Relaxed structures from a DFT study of the reaction SiCl4 → SiCl3* + Cl* (dissociative adsorption) on bare Ru(0001)

They can include metastable forms and reference structures, such as a clean host or a free molecule. Learned potentials proposed many of the starting structures, and made any amorphous part.

A slab (Cl4Ru64Si), relaxed in r2SCAN+rVV10 with the first 32 atoms held:
69
Lattice="10.788 0 0 -5.394 9.3427 0 0 0 25" pbc="T T F"
Ru 0 1.557 6
Ru 2.697 1.557 6
Ru 5.394 1.557 6
Ru 8.091 1.557 6
Ru -1.348 3.893 6
Ru 1.349 3.893 6
Ru 4.046 3.893 6
Ru 6.743 3.893 6
Ru -2.697 6.229 6
Ru 0 6.229 6
Ru 2.697 6.229 6
Ru 5.394 6.229 6
Ru -4.045 8.564 6
Ru -1.348 8.564 6
Ru 1.349 8.564 6
Ru 4.046 8.564 6
Ru 1.349 0.779 8.126
Ru 4.045 0.779 8.126
Ru 6.743 0.779 8.126
Ru 9.44 0.779 8.126
Ru 0 3.114 8.126
Ru 2.697 3.114 8.126
Ru 5.394 3.114 8.126
Ru 8.091 3.114 8.126
Ru -1.348 5.45 8.126
Ru 1.349 5.45 8.126
Ru 4.046 5.45 8.126
Ru 6.743 5.45 8.126
Ru -2.697 7.786 8.126
Ru 0 7.786 8.126
Ru 2.697 7.786 8.126
Ru 5.394 7.786 8.126
Ru 5.397 1.555 10.248
Ru 8.085 1.555 10.248
Ru -1.35 3.899 10.248
Ru 4.043 3.9 10.248
Ru 6.741 3.894 10.248
Ru -2.693 6.227 10.248
Ru 5.386 6.227 10.248
Ru -0.006 1.56 10.255
Ru 2.698 1.56 10.256
Ru 1.346 3.892 10.255
Ru 0 6.231 10.271
Ru 2.693 6.231 10.27
Ru -4.047 8.561 10.256
Ru -1.352 8.566 10.255
Ru 1.346 8.563 10.271
Ru 4.045 8.567 10.255
Ru 1.345 0.781 12.302
Ru 4.031 0.805 12.292
Ru 6.739 0.818 12.293
Ru 9.447 0.804 12.292
Ru -0.018 3.094 12.292
Ru 2.709 3.095 12.292
Ru 5.388 3.115 12.303
Ru 8.089 3.115 12.302
Ru -1.384 5.433 12.293
Ru 1.344 5.418 12.343
Ru 4.075 5.433 12.293
Ru 6.739 5.454 12.303
Ru -2.727 7.785 12.292
Ru -0.034 7.805 12.343
Ru 2.723 7.805 12.343
Ru 5.417 7.785 12.292
Cl 1.344 5.091 14.965
Cl -0.314 7.966 14.965
Cl 3.004 7.967 14.968
Si 1.345 7.008 15.668
Cl 1.342 7.006 17.684

A slab (Cl4Ru64Si), relaxed in r2SCAN+rVV10 with the first 32 atoms held:
69
Lattice="10.788 0 0 -5.394 9.3427 0 0 0 25" pbc="T T F"
Ru 0 1.557 6
Ru 2.697 1.557 6
Ru 5.394 1.557 6
Ru 8.091 1.557 6
Ru -1.348 3.893 6
Ru 1.349 3.893 6
Ru 4.046 3.893 6
Ru 6.743 3.893 6
Ru -2.697 6.229 6
Ru 0 6.229 6
Ru 2.697 6.229 6
Ru 5.394 6.229 6
Ru -4.045 8.564 6
Ru -1.348 8.564 6
Ru 1.349 8.564 6
Ru 4.046 8.564 6
Ru 1.349 0.779 8.126
Ru 4.045 0.779 8.126
Ru 6.743 0.779 8.126
Ru 9.44 0.779 8.126
Ru 0 3.114 8.126
Ru 2.697 3.114 8.126
Ru 5.394 3.114 8.126
Ru 8.091 3.114 8.126
Ru -1.348 5.45 8.126
Ru 1.349 5.45 8.126
Ru 4.046 5.45 8.126
Ru 6.743 5.45 8.126
Ru -2.697 7.786 8.126
Ru 0 7.786 8.126
Ru 2.697 7.786 8.126
Ru 5.394 7.786 8.126
Ru 2.695 1.564 10.248
Ru 5.392 1.558 10.248
Ru 8.089 1.564 10.248
Ru 4.038 3.891 10.248
Ru 6.746 3.892 10.248
Ru -1.346 8.562 10.248
Ru 1.342 8.562 10.248
Ru -0.002 1.557 10.255
Ru -1.349 3.896 10.271
Ru 1.345 3.895 10.27
Ru -2.7 6.23 10.255
Ru -0.003 6.227 10.271
Ru 2.696 6.231 10.255
Ru 5.392 6.226 10.256
Ru -4.044 8.567 10.256
Ru 4.039 8.568 10.255
Ru 1.36 0.759 12.292
Ru 4.04 0.779 12.303
Ru 6.741 0.779 12.302
Ru 9.422 0.758 12.292
Ru -0.004 3.082 12.343
Ru 2.727 3.097 12.293
Ru 5.391 3.118 12.303
Ru 8.055 3.098 12.293
Ru 4.068 5.449 12.292
Ru 6.713 5.448 12.292
Ru -1.383 5.47 12.343
Ru 1.374 5.47 12.343
Ru -2.71 7.812 12.292
Ru -0.004 7.825 12.293
Ru 2.706 7.811 12.292
Ru 5.389 7.788 12.302
Cl -0.001 2.756 14.962
Cl -1.661 5.63 14.968
Cl 1.657 5.632 14.963
Si -0.001 4.672 15.667
Cl 0.004 4.668 17.683

A slab (Cl4Ru64Si), relaxed in r2SCAN+rVV10 with the first 32 atoms held:
69
Lattice="10.788 0 0 -5.394 9.3427 0 0 0 25" pbc="T T F"
Ru 0 1.557 6
Ru 2.697 1.557 6
Ru 5.394 1.557 6
Ru 8.091 1.557 6
Ru -1.348 3.893 6
Ru 1.349 3.893 6
Ru 4.046 3.893 6
Ru 6.743 3.893 6
Ru -2.697 6.229 6
Ru 0 6.229 6
Ru 2.697 6.229 6
Ru 5.394 6.229 6
Ru -4.045 8.564 6
Ru -1.348 8.564 6
Ru 1.349 8.564 6
Ru 4.046 8.564 6
Ru 1.349 0.779 8.126
Ru 4.045 0.779 8.126
Ru 6.743 0.779 8.126
Ru 9.44 0.779 8.126
Ru 0 3.114 8.126
Ru 2.697 3.114 8.126
Ru 5.394 3.114 8.126
Ru 8.091 3.114 8.126
Ru -1.348 5.45 8.126
Ru 1.349 5.45 8.126
Ru 4.046 5.45 8.126
Ru 6.743 5.45 8.126
Ru -2.697 7.786 8.126
Ru 0 7.786 8.126
Ru 2.697 7.786 8.126
Ru 5.394 7.786 8.126
Ru 5.391 1.558 10.244
Ru 8.091 1.559 10.243
Ru 1.346 8.563 10.243
Ru 0 1.559 10.256
Ru 2.693 1.56 10.254
Ru -1.348 3.896 10.257
Ru 1.346 3.894 10.286
Ru 4.041 3.895 10.255
Ru 6.74 3.89 10.255
Ru -2.696 6.227 10.253
Ru -0.003 6.227 10.257
Ru 2.695 6.227 10.256
Ru 5.388 6.228 10.253
Ru -4.048 8.569 10.253
Ru -1.347 8.566 10.256
Ru 4.04 8.567 10.255
Ru 1.346 0.742 12.293
Ru 4.053 0.76 12.292
Ru 6.738 0.78 12.307
Ru 9.424 0.758 12.293
Ru -0.034 3.097 12.345
Ru 2.724 3.098 12.343
Ru 5.413 3.116 12.293
Ru 8.062 3.117 12.292
Ru 6.738 5.446 12.301
Ru -1.387 5.471 12.294
Ru 1.345 5.488 12.345
Ru 4.075 5.469 12.293
Ru -2.695 7.79 12.301
Ru -0.017 7.809 12.293
Ru 2.707 7.808 12.293
Ru 5.385 7.79 12.3
Cl -0.317 2.933 14.965
Cl 3.005 2.929 14.995
Cl 1.345 5.808 14.971
Si 1.34 3.891 15.675
Cl 1.319 3.898 17.691

A slab (Cl4Ru64Si), relaxed in r2SCAN+rVV10 with the first 32 atoms held:
69
Lattice="10.788 0 0 -5.394 9.3427 0 0 0 25" pbc="T T F"
Ru 0 1.557 6
Ru 2.697 1.557 6
Ru 5.394 1.557 6
Ru 8.091 1.557 6
Ru -1.348 3.893 6
Ru 1.348 3.893 6
Ru 4.045 3.893 6
Ru 6.743 3.893 6
Ru -2.697 6.228 6
Ru 0 6.228 6
Ru 2.697 6.228 6
Ru 5.394 6.228 6
Ru -4.045 8.564 6
Ru -1.348 8.564 6
Ru 1.348 8.564 6
Ru 4.045 8.564 6
Ru 1.348 0.779 8.126
Ru 4.045 0.779 8.126
Ru 6.743 0.779 8.126
Ru 9.44 0.779 8.126
Ru 0 3.114 8.126
Ru 2.697 3.114 8.126
Ru 5.394 3.114 8.126
Ru 8.091 3.114 8.126
Ru -1.348 5.45 8.126
Ru 1.348 5.45 8.126
Ru 4.045 5.45 8.126
Ru 6.743 5.45 8.126
Ru -2.697 7.786 8.126
Ru 0 7.786 8.126
Ru 2.697 7.786 8.126
Ru 5.394 7.786 8.126
Ru 2.694 1.565 10.248
Ru 5.392 1.558 10.248
Ru 8.089 1.564 10.248
Ru 4.038 3.891 10.248
Ru 6.746 3.892 10.248
Ru -1.346 8.562 10.248
Ru 1.342 8.562 10.248
Ru -0.002 1.556 10.254
Ru -1.349 3.895 10.27
Ru 1.345 3.895 10.269
Ru -2.701 6.231 10.254
Ru -0.002 6.229 10.27
Ru 2.697 6.232 10.254
Ru 5.392 6.226 10.256
Ru -4.044 8.567 10.256
Ru 4.039 8.568 10.256
Ru 1.36 0.76 12.292
Ru 4.04 0.78 12.302
Ru 6.741 0.78 12.303
Ru 9.421 0.759 12.292
Ru -0.004 3.082 12.343
Ru 2.726 3.097 12.292
Ru 5.391 3.118 12.303
Ru 8.055 3.097 12.293
Ru 6.713 5.45 12.292
Ru -1.382 5.47 12.342
Ru 1.375 5.47 12.343
Ru 4.068 5.451 12.292
Ru -2.711 7.812 12.292
Ru -0.004 7.825 12.293
Ru 2.706 7.811 12.292
Ru 5.39 7.787 12.302
Cl -0.002 2.756 14.963
Cl -1.662 5.63 14.969
Cl 1.658 5.632 14.964
Si 0 4.672 15.665
Cl 0.002 4.67 17.682

A slab (Cl4Ru64Si), relaxed in r2SCAN+rVV10 with the first 32 atoms held:
69
Lattice="10.788 0 0 -5.394 9.3427 0 0 0 25" pbc="T T F"
Ru 0 1.557 6
Ru 2.697 1.557 6
Ru 5.394 1.557 6
Ru 8.091 1.557 6
Ru -1.348 3.893 6
Ru 1.349 3.893 6
Ru 4.046 3.893 6
Ru 6.743 3.893 6
Ru -2.697 6.229 6
Ru 0 6.229 6
Ru 2.697 6.229 6
Ru 5.394 6.229 6
Ru -4.045 8.564 6
Ru -1.348 8.564 6
Ru 1.349 8.564 6
Ru 4.046 8.564 6
Ru 1.349 0.779 8.126
Ru 4.045 0.779 8.126
Ru 6.743 0.779 8.126
Ru 9.44 0.779 8.126
Ru 0 3.114 8.126
Ru 2.697 3.114 8.126
Ru 5.394 3.114 8.126
Ru 8.091 3.114 8.126
Ru -1.348 5.45 8.126
Ru 1.349 5.45 8.126
Ru 4.046 5.45 8.126
Ru 6.743 5.45 8.126
Ru -2.697 7.786 8.126
Ru 0 7.786 8.126
Ru 2.697 7.786 8.126
Ru 5.394 7.786 8.126
Ru -0.005 1.555 10.249
Ru -1.363 3.902 10.222
Ru 2.7 6.227 10.247
Ru 1.348 8.568 10.248
Ru 2.696 1.559 10.275
Ru 5.387 1.553 10.253
Ru 8.097 1.555 10.258
Ru 1.349 3.887 10.254
Ru 4.05 3.894 10.254
Ru 6.737 3.888 10.258
Ru -2.695 6.235 10.258
Ru -0.008 6.222 10.252
Ru 5.383 6.232 10.265
Ru -4.043 8.553 10.258
Ru -1.357 8.574 10.256
Ru 4.049 8.571 10.255
Ru 1.338 0.738 12.339
Ru 4.07 0.77 12.294
Ru 6.738 0.814 12.3
Ru 9.408 0.791 12.299
Ru -0.031 3.117 12.327
Ru 2.732 3.131 12.338
Ru 5.422 3.113 12.295
Ru 8.084 3.111 12.297
Ru -1.386 5.437 12.295
Ru 4.092 5.449 12.295
Ru 1.335 5.472 12.297
Ru 6.738 5.453 12.301
Ru -2.696 7.76 12.294
Ru -0.006 7.792 12.317
Ru 2.697 7.786 12.317
Ru 5.4 7.756 12.291
Cl 1.348 7.003 14.238
Si 0.672 2.743 14.469
Cl 1.045 0.623 14.845
Cl 2.735 3.367 14.837
Cl -0.251 3.335 16.212

A slab (Cl4Ru64Si), relaxed in r2SCAN+rVV10 with the first 32 atoms held:
69
Lattice="10.788 0 0 -5.394 9.3427 0 0 0 25" pbc="T T F"
Ru 0 1.557 6
Ru 2.697 1.557 6
Ru 5.394 1.557 6
Ru 8.091 1.557 6
Ru -1.348 3.893 6
Ru 1.349 3.893 6
Ru 4.046 3.893 6
Ru 6.743 3.893 6
Ru -2.697 6.229 6
Ru 0 6.229 6
Ru 2.697 6.229 6
Ru 5.394 6.229 6
Ru -4.045 8.564 6
Ru -1.348 8.564 6
Ru 1.349 8.564 6
Ru 4.046 8.564 6
Ru 1.349 0.779 8.126
Ru 4.045 0.779 8.126
Ru 6.743 0.779 8.126
Ru 9.44 0.779 8.126
Ru 0 3.114 8.126
Ru 2.697 3.114 8.126
Ru 5.394 3.114 8.126
Ru 8.091 3.114 8.126
Ru -1.348 5.45 8.126
Ru 1.349 5.45 8.126
Ru 4.046 5.45 8.126
Ru 6.743 5.45 8.126
Ru -2.697 7.786 8.126
Ru 0 7.786 8.126
Ru 2.697 7.786 8.126
Ru 5.394 7.786 8.126
Ru 0.002 1.562 10.25
Ru -1.35 3.887 10.245
Ru -2.704 6.23 10.246
Ru 0.003 6.242 10.234
Ru 2.693 1.551 10.255
Ru 5.39 1.564 10.25
Ru 8.083 1.554 10.251
Ru 1.335 3.891 10.255
Ru 4.053 3.889 10.25
Ru 6.742 3.897 10.273
Ru 2.696 6.235 10.253
Ru 5.391 6.235 10.259
Ru -4.049 8.567 10.257
Ru -1.349 8.563 10.263
Ru 1.344 8.568 10.262
Ru 4.049 8.566 10.268
Ru 1.336 0.77 12.297
Ru 4.048 0.774 12.3
Ru 6.721 0.759 12.296
Ru 9.444 0.76 12.291
Ru -0.004 3.093 12.296
Ru 2.696 3.114 12.317
Ru 5.389 3.075 12.293
Ru 8.092 3.076 12.339
Ru -1.344 5.469 12.325
Ru 1.35 5.458 12.305
Ru 4.016 5.452 12.303
Ru 6.717 5.482 12.336
Ru -2.684 7.818 12.298
Ru -0.01 7.806 12.301
Ru 2.695 7.827 12.298
Ru 5.38 7.82 12.295
Cl 2.705 4.682 14.239
Si -2.022 5.098 14.473
Cl 6.706 5.73 14.84
Cl 8.378 2.98 14.851
Cl -1.085 5.674 16.212

A slab (Cl4Ru64Si), relaxed in r2SCAN+rVV10 with the first 32 atoms held:
69
Lattice="10.788 0 0 -5.394 9.3427 0 0 0 25" pbc="T T F"
Ru 0 1.557 6
Ru 2.697 1.557 6
Ru 5.394 1.557 6
Ru 8.091 1.557 6
Ru -1.348 3.893 6
Ru 1.349 3.893 6
Ru 4.046 3.893 6
Ru 6.743 3.893 6
Ru -2.697 6.229 6
Ru 0 6.229 6
Ru 2.697 6.229 6
Ru 5.394 6.229 6
Ru -4.045 8.564 6
Ru -1.348 8.564 6
Ru 1.349 8.564 6
Ru 4.046 8.564 6
Ru 1.349 0.779 8.126
Ru 4.045 0.779 8.126
Ru 6.743 0.779 8.126
Ru 9.44 0.779 8.126
Ru 0 3.114 8.126
Ru 2.697 3.114 8.126
Ru 5.394 3.114 8.126
Ru 8.091 3.114 8.126
Ru -1.348 5.45 8.126
Ru 1.349 5.45 8.126
Ru 4.046 5.45 8.126
Ru 6.743 5.45 8.126
Ru -2.697 7.786 8.126
Ru 0 7.786 8.126
Ru 2.697 7.786 8.126
Ru 5.394 7.786 8.126
Ru -1.353 3.886 10.245
Ru 4.05 3.895 10.248
Ru 0.014 6.234 10.235
Ru -1.351 8.564 10.234
Ru -0.002 1.56 10.254
Ru 2.697 1.562 10.255
Ru 5.39 1.57 10.252
Ru 8.086 1.552 10.252
Ru 1.34 3.894 10.26
Ru 6.742 3.897 10.273
Ru -2.708 6.231 10.252
Ru 2.7 6.226 10.26
Ru 5.382 6.229 10.252
Ru -4.049 8.561 10.251
Ru 1.346 8.563 10.26
Ru 4.048 8.566 10.269
Ru 9.442 0.749 12.292
Ru 1.308 0.798 12.288
Ru 4.049 0.797 12.323
Ru 6.757 0.772 12.281
Ru 0.036 3.113 12.298
Ru 2.691 3.126 12.299
Ru 5.36 3.112 12.292
Ru 8.089 3.068 12.336
Ru -1.331 5.429 12.316
Ru 1.359 5.441 12.298
Ru 4.013 5.447 12.3
Ru 6.701 5.472 12.34
Ru -2.684 7.807 12.31
Ru -0.006 7.784 12.32
Ru 2.707 7.79 12.299
Ru 5.365 7.802 12.294
Cl -1.349 8.633 14.241
Si -2.003 4.982 14.463
Cl 8.335 2.882 14.839
Cl 6.754 5.69 14.846
Cl -1.038 5.51 16.204

A slab (Cl4Ru64Si), relaxed in r2SCAN+rVV10 with the first 32 atoms held:
69
Lattice="10.788 0 0 -5.394 9.3427 0 0 0 25" pbc="T T F"
Ru 0 1.557 6
Ru 2.697 1.557 6
Ru 5.394 1.557 6
Ru 8.091 1.557 6
Ru -1.348 3.893 6
Ru 1.348 3.893 6
Ru 4.045 3.893 6
Ru 6.743 3.893 6
Ru -2.697 6.228 6
Ru 0 6.228 6
Ru 2.697 6.228 6
Ru 5.394 6.228 6
Ru -4.045 8.564 6
Ru -1.348 8.564 6
Ru 1.348 8.564 6
Ru 4.045 8.564 6
Ru 1.348 0.779 8.126
Ru 4.045 0.779 8.126
Ru 6.743 0.779 8.126
Ru 9.44 0.779 8.126
Ru 0 3.114 8.126
Ru 2.697 3.114 8.126
Ru 5.394 3.114 8.126
Ru 8.091 3.114 8.126
Ru -1.348 5.45 8.126
Ru 1.348 5.45 8.126
Ru 4.045 5.45 8.126
Ru 6.743 5.45 8.126
Ru -2.697 7.786 8.126
Ru 0 7.786 8.126
Ru 2.697 7.786 8.126
Ru 5.394 7.786 8.126
Ru 5.393 1.546 10.225
Ru 8.086 1.557 10.246
Ru 6.748 3.899 10.226
Ru -0.006 1.564 10.253
Ru 2.7 1.56 10.257
Ru -1.347 3.891 10.263
Ru 1.344 3.889 10.268
Ru 4.04 3.896 10.263
Ru -2.696 6.236 10.26
Ru -0.007 6.227 10.254
Ru 2.7 6.228 10.258
Ru 5.392 6.229 10.251
Ru -4.051 8.565 10.264
Ru -1.362 8.568 10.261
Ru 1.349 8.571 10.259
Ru 4.046 8.569 10.253
Ru 1.338 0.76 12.292
Ru 4.043 0.763 12.29
Ru 6.742 0.816 12.294
Ru 9.439 0.795 12.302
Ru -0.043 3.108 12.297
Ru 2.663 3.086 12.342
Ru 5.408 3.1 12.328
Ru 8.09 3.116 12.299
Ru -1.382 5.429 12.298
Ru 1.314 5.471 12.307
Ru 4.074 5.485 12.34
Ru 6.773 5.461 12.29
Ru -2.719 7.794 12.298
Ru -0.005 7.793 12.313
Ru 2.675 7.806 12.308
Ru 5.412 7.807 12.291
Cl 1.312 7.022 14.237
Si 4.747 3.479 14.477
Cl 2.68 2.883 14.849
Cl 4.411 5.601 14.842
Cl 5.672 2.881 16.215
